Relaxed structures: amorphous Zr50Si44Hf6 oxide

A learned potential made each cell by melting and quenching, and DFT then relaxed it at 0 K.

A cell of the glass, with its volume free (Hf2O68Si15Zr17), relaxed in r2SCAN+rVV10:
102
Lattice="11.055 0 0 0 11.055 0 0 0 11.055" pbc="T T T"
O 1.909 3.941 0.092
O 7.079 7.572 0.329
Zr 4.103 11.035 0.267
Si 5.446 7.98 0.438
O 7.44 4.702 0.506
Zr 0.042 4.541 0.664
O 3.522 1.889 1.15
O 9.466 8.603 1.147
Si 2.361 3 1.31
Si 10.889 9.348 1.453
Si 8.01 8.119 1.603
O 3.242 10.1 1.825
O 8.213 0.918 1.885
Zr 10.071 1.677 1.933
O 5.076 7.564 1.94
O 10.775 10.884 1.91
O 5.617 0.572 2.035
O 0.962 2.535 1.987
O 9.651 4.033 2.108
O 7.263 9.45 2.115
O 0.986 5.277 2.344
O 0.74 8.396 2.334
O 3.214 3.855 2.541
Zr 7.502 4.71 2.45
Si 7.068 11.006 2.495
O 8.11 6.823 2.59
Zr 4.648 2.133 3.048
O 6.411 3.089 3.215
Si 2.271 4.994 3.346
Si 3.53 10.074 3.401
O 5.942 5.498 3.764
O 3.016 6.352 3.76
O 5.017 9.506 3.827
O 3.422 0.595 3.903
O 9.894 2.166 3.901
Zr 4.947 7.263 3.856
Zr 10.573 4.285 4.025
O 10.454 6.301 4.235
Zr 0.82 7.813 4.235
O 7.204 11.052 4.15
O 8.467 4.71 4.315
O 2.606 9.089 4.305
O 1.494 4.303 4.562
O 6.911 8.054 4.701
O 10.433 9.074 4.724
Zr 8.399 6.684 4.878
O 4.549 2.583 5.02
Zr 8.627 1.17 5.264
Zr 6.214 3.892 5.389
Hf 6.187 9.736 5.621
O 7.736 2.754 5.876
O 4.572 7.8 5.919
Zr 3.065 1.163 5.998
O 1.35 2.2 6.087
O 6.929 5.696 6.155
O 1.289 8.043 6.244
O 10.115 0.585 6.329
O 4.459 10.511 6.287
O 10.657 4.237 6.456
Zr 10.932 9.83 6.534
O 1.844 10.659 6.463
O 9.312 6.571 6.6
Hf 3.014 8.997 6.606
O 7.296 0.072 6.672
O 4.687 4.708 6.73
Si 0.856 3.313 7.106
Zr 5.665 6.628 7.337
O 6.777 8.441 7.42
O 9.265 9.253 7.387
O 2.099 4.268 7.486
Si 9.983 5.414 7.472
O 5.993 2.375 7.777
O 3.464 1.611 7.868
Si 3.584 4.584 7.936
O 0.15 6.144 8.246
O 3.652 6.153 8.364
Si 8.075 8.87 8.382
Zr 7.175 0.854 8.532
O 0.225 2.83 8.523
O 3.522 8.595 8.511
O 8.986 4.778 8.573
O 0.684 9.358 8.581
Si 4.686 2.211 8.715
O 8.829 1.775 8.973
O 6.405 6.089 9.038
O 4.151 3.685 9.17
O 8.805 7.699 9.299
O 7.557 10.095 9.298
Si 10.326 1.988 9.508
Si 3.301 7.319 9.479
Zr 11.024 7.523 9.596
O 11.026 0.557 9.769
O 5.27 1.157 9.842
Si 0.99 10.375 9.827
Zr 8.04 5.816 10.014
O 1.858 7.144 10.13
O 2.485 10.827 10.164
O 4.468 7.115 10.563
O 10.182 6.077 10.869
O 10.242 2.708 10.988
O 0.418 9.335 10.973
O 5.298 9.51 11.054

A cell of the glass, with its volume free (Hf2O68Si15Zr17), relaxed in r2SCAN+rVV10:
102
Lattice="11.0808 0 0 0 11.0808 0 0 0 11.0808" pbc="T T T"
O 7.254 5.608 0.161
Si 10.877 5.093 0.321
Si 11.076 0.018 0.51
O 5.231 10.261 0.466
Zr 6.602 3.684 0.666
O 9.793 6.181 0.724
O 3.101 1.678 0.854
O 4.956 5.068 0.993
O 1.837 8.533 0.977
O 10.293 9.86 1.185
Zr 4.97 0.897 1.543
O 0.299 4.237 1.561
O 7.987 8.452 1.607
O 0.938 0.555 1.706
Zr 5.898 8.813 1.788
Si 2.186 1.44 2.178
O 6.05 2.392 2.337
Si 4.625 5.556 2.498
O 6.381 10.741 2.623
O 7.427 4.468 2.684
O 3.192 6.253 2.666
O 4.171 8.84 2.664
Zr 2.334 8.021 2.79
Zr 9.608 8.807 2.771
O 5.964 6.661 2.851
O 3.303 0.589 3.037
O 1.746 2.745 3.004
Si 0.298 3.514 2.998
O 0.181 7.595 2.977
O 10.216 2.417 3.225
Si 7.351 5.906 3.485
O 8.698 6.782 3.467
O 8.931 10.8 3.477
O 4.75 4.351 3.55
Si 7.354 11.037 3.882
Zr 6.354 3.347 4.149
O 0.129 4.644 4.125
O 7.234 1.413 4.555
Zr 10.543 6.433 4.604
O 0.75 0.459 4.742
Zr 10.029 1.095 4.704
O 2.009 8.877 4.717
O 9.894 8.669 4.838
O 7.074 9.776 4.878
O 7.042 5.331 4.998
Zr 2.723 10.923 5.009
O 4.523 10.02 5.431
O 3.267 1.583 5.82
O 5.185 3.388 5.933
Si 5.916 9.525 5.985
O 9.39 2.434 6.083
O 0.995 6.325 6.084
O 2.41 4.039 6.241
O 9.409 6.181 6.157
O 5.956 7.856 6.213
Si 3.636 2.991 6.433
Si 9.641 9.13 6.375
O 9.356 10.776 6.445
O 3.42 7.14 6.659
Hf 1.754 8.27 6.695
O 2.208 10.29 6.91
Si 1.262 4.947 6.954
Hf 7.732 6.559 7.01
O 8.34 8.472 7.05
O 10.968 8.749 7.17
O 10.961 4.143 7.282
Si 4.85 7.192 7.265
Si 9.529 3.388 7.359
O 6.295 10.259 7.398
O 8.169 4.33 7.565
O 5.606 5.777 7.63
Zr 6.162 3.634 7.836
Zr 7.987 0.288 7.93
O 6.845 1.831 7.876
O 4.078 2.989 8.024
O 1.832 5.45 8.371
O 9.478 2.262 8.64
O 5.026 8.062 8.626
O 1.948 8.541 8.837
Zr 2.249 10.709 8.837
O 7.536 6.792 9.015
O 1.957 1.525 9.143
O 4.14 11.043 9.311
Zr 5.709 9.759 9.587
O 7.569 10.52 9.629
O 5.782 4.126 9.73
Zr 3.593 2.317 9.934
Si 2.359 5.405 9.893
Zr 5.621 6.194 10.008
O 3.607 6.374 10.049
O 9.946 8.102 9.971
Si 9.627 2.585 10.272
O 10.465 3.982 10.28
O 0.789 10.401 10.335
O 2.643 3.946 10.447
Zr 0.758 8.256 10.424
O 1.038 6.01 10.736
Zr 8.372 7.303 10.877
O 6.14 8.033 10.942
O 10.288 1.282 10.962
O 5.416 1.971 10.989
O 8.212 2.822 10.973

A cell of the glass, with its volume free (Hf2O68Si15Zr17), relaxed in r2SCAN+rVV10:
102
Lattice="10.9775 0 0 0 10.9775 0 0 0 10.9775" pbc="T T T"
Si 8.861 0.161 0.001
O 2.81 8.032 0.114
O 1.753 1.863 0.336
O 10.436 0.401 0.352
O 10.911 6.806 0.532
O 0.359 4.363 0.831
Zr 4.554 6.847 0.803
O 2.698 5.736 0.869
Zr 2.361 3.75 0.977
Hf 9.213 7.969 1.142
O 4.439 0.423 1.208
O 8.011 0.755 1.205
O 5.512 5.16 1.242
O 6.457 2.679 1.664
O 5.277 8.584 1.652
O 10.975 8.859 1.774
Hf 1.58 7.355 1.88
Zr 0.762 10.725 1.904
Si 7.83 2.015 2.197
Si 5.462 3.841 2.16
O 8.035 9.117 2.241
O 9.014 3.142 2.283
O 3.915 3.298 2.278
O 2.299 9.218 2.425
O 9.101 6.452 2.667
Si 6.513 8.847 2.687
Zr 10.557 4.371 2.823
O 2.258 0.736 2.933
O 1.272 3.293 2.87
Zr 3.902 10.385 2.864
O 3.683 6.783 2.953
O 10.355 0.326 3.209
O 0.865 6.098 3.277
O 5.954 10.171 3.428
O 6.711 7.432 3.508
O 7.807 1.281 3.669
O 5.912 4.106 3.687
Si 8.179 6.872 3.932
Zr 2.852 2.381 4.003
O 4.481 1.171 4.192
Si 9.287 0.856 4.28
Si 3.708 6.109 4.422
O 2.941 4.642 4.573
O 7.808 5.539 4.819
O 3.878 9.59 4.844
O 10.35 4.703 4.87
O 8.942 7.939 4.926
O 9.755 2.2 5.017
Si 6.292 4.864 5.047
O 5.119 5.954 5.255
O 2.686 6.995 5.388
O 8.989 10.659 5.407
Zr 5.555 10.898 5.415
Zr 1.168 5.464 5.492
O 1.996 1.863 5.69
O 6.728 9.242 5.686
Si 8.298 9.18 5.742
Zr 8.855 3.701 5.996
O 6.791 3.814 6.161
O 1.051 9.28 6.173
Zr 3.011 8.826 6.43
O 6.728 0.855 6.755
O 1.439 4.062 6.895
O 0.269 6.714 6.913
Si 2.322 2.674 7.059
O 3.915 2.981 7.075
O 4.406 10.441 7.155
O 8.76 9.21 7.328
O 8.893 2.332 7.484
O 4.158 7.743 7.636
O 9.377 4.873 7.689
Zr 10.945 8.984 7.716
Zr 8.308 0.386 7.791
O 6.713 6.919 7.921
Si 10.413 6.058 8.151
O 10.513 10.86 8.338
O 2.036 1.757 8.403
Si 5.165 6.803 8.452
O 4.586 5.322 8.613
Si 5.149 10.619 8.59
O 1.804 8.842 8.667
Zr 4.916 3.39 8.781
O 9.692 7.4 8.76
O 6.637 9.997 8.786
O 5.035 1.175 9.134
Zr 8.719 3.428 9.287
O 6.784 3.465 9.295
O 0.469 5.509 9.288
Zr 7.632 8.092 9.251
Zr 0.531 1.201 9.64
O 8.438 1.114 9.706
O 10.6 2.831 9.695
O 4.05 9.963 9.665
O 5.373 7.423 9.98
Si 2.624 9.197 10.017
O 3.802 3.137 10.492
O 9.171 4.979 10.491
Zr 3.56 1.024 10.646
O 8.772 9.564 10.587
Si 10.701 5.388 10.729
O 1.886 10.494 10.712
O 7.844 7.201 10.943

A cell of the glass, with its volume free (Hf2O68Si15Zr17), relaxed in r2SCAN+rVV10:
102
Lattice="10.9568 0 0 0 10.9568 0 0 0 10.9568" pbc="T T T"
Si 2.539 0.832 0.061
O 9.787 5.194 0.054
O 3.439 4.585 0.166
O 2.898 7.181 0.277
O 8.197 3.185 0.444
Si 0.043 10.034 0.422
O 3.907 0.163 0.502
Zr 5.686 1.035 0.63
O 1.276 0.089 0.844
O 2.262 2.256 0.769
O 6.074 9.626 0.814
Si 8.527 4.63 1.047
Si 1.646 7.881 0.971
O 7.222 5.516 1.221
O 0.626 6.724 1.445
O 0.742 4.001 1.462
O 9.871 1.342 1.613
O 5.004 2.575 1.806
O 10.224 9.63 1.798
Zr 3.396 3.662 1.934
O 1.929 8.89 2.165
O 7.075 0.977 2.308
Si 6.2 9.122 2.336
Zr 0.756 1.843 2.369
O 9.348 4.646 2.479
O 6.109 7.548 2.686
O 4.252 5.374 2.752
O 7.732 9.384 2.882
Zr 9.012 0.025 3.02
Zr 0.267 5.513 3.003
Hf 6.262 5.585 2.99
O 2.646 1.86 3.265
O 7.006 3.628 3.396
O 5.177 9.914 3.381
O 10 7.292 3.529
Hf 0.393 8.78 3.502
Si 6.868 2.013 3.559
O 2.066 4.525 3.625
O 0.28 0.267 3.693
O 10.902 3.031 3.87
O 1.433 7.01 4.045
O 8.41 1.789 4.193
O 7.816 5.919 4.248
Zr 8.919 3.866 4.423
Zr 3.296 6.138 4.502
Zr 8.212 7.896 4.496
O 9.57 9.629 4.494
O 5.695 1.641 4.565
O 3.898 8.003 4.57
Zr 3.781 1.132 4.73
Si 5.018 9.124 4.867
O 10.704 5.139 5.08
O 5.258 5.398 5.057
O 6.48 8.575 5.298
O 3.326 3.073 5.544
Zr 1.24 3.682 5.463
O 0.759 8.93 5.568
O 4.419 10.288 5.844
Zr 0.063 10.928 5.811
O 2.255 0.495 5.873
O 2.032 5.566 6.127
Zr 0.41 6.974 6.151
O 9.143 0.34 6.337
O 8.59 4.235 6.32
O 9.158 6.987 6.259
O 0.189 2.174 6.415
Si 5.441 5.601 6.653
O 4.568 6.942 6.911
Si 8.469 5.678 7.059
Si 3.623 3.212 7.164
O 6.888 5.919 7.245
O 4.754 4.32 7.422
O 4.289 1.73 7.46
O 6.912 1.449 7.611
Si 8.308 0.587 7.668
Zr 3.095 10.622 7.659
O 2.121 3.247 7.776
O 0.803 10.865 7.754
O 0.304 7.383 8.062
O 3.121 8.741 8.113
O 7.899 10.099 8.265
Zr 0.58 1.802 8.37
Si 4.193 7.547 8.378
Si 5.554 1.257 8.472
O 9.211 5.648 8.484
O 9.336 1.561 8.562
O 5.053 10.685 8.695
O 3.441 6.233 8.977
O 5.514 7.992 9.183
O 2.34 0.891 9.405
Zr 10.13 6.979 9.627
Zr 6.954 9.257 9.783
O 5.475 2.077 9.854
O 10.916 2.912 10.115
O 1.166 5.398 10.088
O 8.587 8.091 10.079
O 10.196 10.826 10.278
Si 2.79 5.805 10.355
O 7.425 0.389 10.552
Zr 9.03 1.537 10.625
O 0.698 8.643 10.761
Si 0.25 4.296 10.9

A cell of the glass, with its volume free (Hf2O68Si15Zr17), relaxed in r2SCAN+rVV10:
102
Lattice="11.0447 0 0 0 11.0447 0 0 0 11.0447" pbc="T T T"
O 2.553 5.391 0.188
Zr 7.803 10.205 0.179
O 3.15 2.674 0.314
Si 6.196 4.684 0.301
Zr 4.054 0.75 0.422
O 7.363 3.574 0.415
O 9.971 9.366 0.437
O 6.907 6.171 0.454
O 2.916 9.928 0.503
O 0.726 7.246 0.912
O 4.81 7.711 0.871
Hf 2.865 7.549 0.991
Si 6.296 7.395 1.328
Si 0.008 3.758 1.44
O 7.199 8.737 1.367
O 5.595 1.192 1.478
O 10.521 2.253 1.523
O 5.198 4.6 1.626
O 9.76 4.76 1.555
O 8.223 0.349 1.732
Zr 3.088 4.201 1.665
Si 2.149 10.357 1.922
O 0.536 10.674 1.966
O 2.994 0.632 2.239
Hf 10.883 8.626 2.163
O 9.168 7.456 2.346
O 1.193 4.14 2.46
O 2.051 8.797 2.494
O 3.264 6.192 2.643
Zr 9.985 0.803 2.777
O 6.356 7.009 2.949
Zr 6.571 0.876 3.196
Zr 9.828 5.855 3.368
O 9.57 9.775 3.394
O 8.281 2.03 3.634
Zr 5.343 5.348 3.622
O 0.417 6.921 3.565
Zr 7.926 8.605 3.65
O 3.77 3.852 3.794
O 6.391 9.993 3.785
O 6.942 4.306 3.988
O 4.979 1.588 4.066
O 10.958 1.454 4.413
O 9.578 4.182 4.382
Si 8.2 3.397 4.544
Zr 2.164 6.268 4.48
O 1.478 10.396 4.605
Si 3.957 2.554 4.803
O 8.781 6.968 4.85
Si 1.227 0.862 5.102
O 2.486 1.894 5.112
O 4.214 6.081 5.171
O 2.215 7.883 5.465
O 7.01 0.717 5.656
O 7.901 9.04 5.736
O 1.349 5.02 5.806
Zr 5.873 10.073 6.024
O 7.857 3.118 6.089
O 5.425 8.107 6.169
O 4.455 2.854 6.313
Si 8.906 7.869 6.255
Zr 1.165 9.28 6.316
O 10.403 8.439 6.43
O 4.108 10.97 6.488
Si 4.825 6.694 6.597
O 1.157 0.528 6.751
Si 7.683 1.641 6.815
O 5.831 5.505 7.025
O 9.153 1.103 7.211
Si 0.628 4.639 7.189
O 10.124 5.134 7.153
Zr 3.204 1.338 7.522
O 8.405 7.001 7.543
O 0.752 3.086 7.625
O 3.672 6.855 7.731
O 2.259 9.149 7.939
O 6.368 10.334 7.934
O 6.68 2.055 8.039
Zr 5.718 3.81 8.08
Si 8.962 5.626 8.186
Zr 10.776 1.278 8.35
O 1.386 5.26 8.541
O 3.733 3.166 8.555
O 7.899 4.492 8.685
Si 3.237 8.115 8.674
O 4.587 8.854 9.139
Si 5.29 10.302 9.1
O 4.188 0.486 9.184
O 1.767 1.537 9.225
O 10.926 10.543 9.175
O 10.834 7.951 9.345
O 8.54 9.53 9.512
Zr 2.113 3.433 9.619
O 9.656 2.212 9.725
O 9.735 5.688 9.655
Si 10.13 9.308 9.82
O 5.408 4.507 9.973
O 2.475 7.546 9.989
Zr 0.639 6.37 10.153
Zr 9.041 3.859 10.472
O 5.913 10.542 10.596
O 0.351 4.053 10.884

A cell of the glass, with its volume free (Hf2O68Si15Zr17), relaxed in r2SCAN+rVV10:
102
Lattice="10.9676 0 0 0 10.9676 0 0 0 10.9676" pbc="T T T"
Zr 2.186 3.839 0.077
O 4.113 3.458 0.498
O 1.835 5.986 0.468
O 2.761 10.506 0.457
Si 3.782 9.217 0.659
O 6.62 1.961 0.908
O 7.26 7.762 0.923
Zr 9.077 8.805 0.904
O 1.873 2.03 0.988
O 0.22 4.216 1.081
O 5.236 9.718 1.125
Si 2.609 0.749 1.609
O 3.099 8.135 1.629
O 10.59 9.902 1.639
O 7.613 10.523 1.61
O 10.216 6.999 1.738
Si 2.469 6.656 1.795
O 9.747 1.64 2
O 4.111 1.034 2.174
O 3.632 5.587 2.189
Zr 6.494 8.649 2.472
Zr 7.777 1.316 2.671
Zr 10.431 3.42 2.731
O 1.849 0.164 2.901
O 8.498 8.569 3.005
Zr 10.815 0.19 3.079
O 5.974 4.654 3.061
O 1.442 6.745 3.051
Si 10.795 6.655 3.234
O 8.298 3.393 3.276
Si 4.793 5.749 3.3
O 5.316 7.259 3.304
Si 4.589 1.029 3.728
O 6.138 1.438 3.781
O 10.427 5.163 3.76
O 8.874 0.221 4.03
O 0.489 2.236 4.027
Si 7.251 4.389 4.033
O 4.435 10.514 4.435
O 3.725 2.198 4.507
O 10.236 7.488 4.543
O 6.738 9.416 4.513
O 7.882 5.725 4.624
O 4.119 5.462 4.763
Hf 8.845 9.264 4.813
O 10.931 9.875 4.894
O 2.337 8.404 5.076
O 6.621 3.664 5.396
Zr 1.85 1.896 5.549
Si 5.497 9.8 5.481
Si 1.346 9.516 5.733
Zr 9.305 6.248 5.934
O 2.016 10.962 5.891
Zr 3.354 6.986 5.974
Zr 4.386 3.524 6.129
O 2.33 3.895 6.097
O 8.276 8.075 6.328
O 4.958 8.433 6.305
O 10.301 4.691 6.639
O 6.006 10.871 6.565
O 8.364 2.2 6.87
Si 7.256 3.369 6.926
O 1.531 6.392 6.889
O 3.594 1.912 7.096
O 0.634 2.198 7.214
O 4.532 5.263 7.22
O 1.15 8.953 7.288
O 8.91 10.521 7.409
O 5.838 2.815 7.498
Zr 0.991 4.352 7.601
O 7.682 4.788 7.609
O 10.15 7.417 7.612
Si 8.581 1.028 8.021
O 3.773 10.133 8.026
Zr 5.08 0.836 8.078
O 3.443 7.245 8.078
Si 0.746 7.292 8.103
Zr 8.734 8.7 8.449
Hf 5.169 8.362 8.549
Si 3.965 5.758 8.672
O 7.098 7.557 8.678
Si 0.391 1.742 8.785
O 7.248 1.108 8.935
O 9.782 1.542 8.994
O 0.423 5.791 8.995
Zr 2.186 9.73 9.107
O 1.202 0.452 9.221
O 2.891 4.687 9.164
O 5.925 9.996 9.253
O 0.922 3.126 9.484
Zr 7.191 5.501 9.5
O 1.157 8.06 9.496
O 5.16 6.332 9.594
O 4.986 1.407 10.095
O 6.272 3.873 10.089
O 3.799 8.644 10.131
O 9.607 7.721 10.185
O 8.448 9.947 10.177
O 8.813 5.148 10.524
Zr 6.769 0.057 10.729
Zr 10.555 6.017 10.846
Si 5.47 2.749 10.942
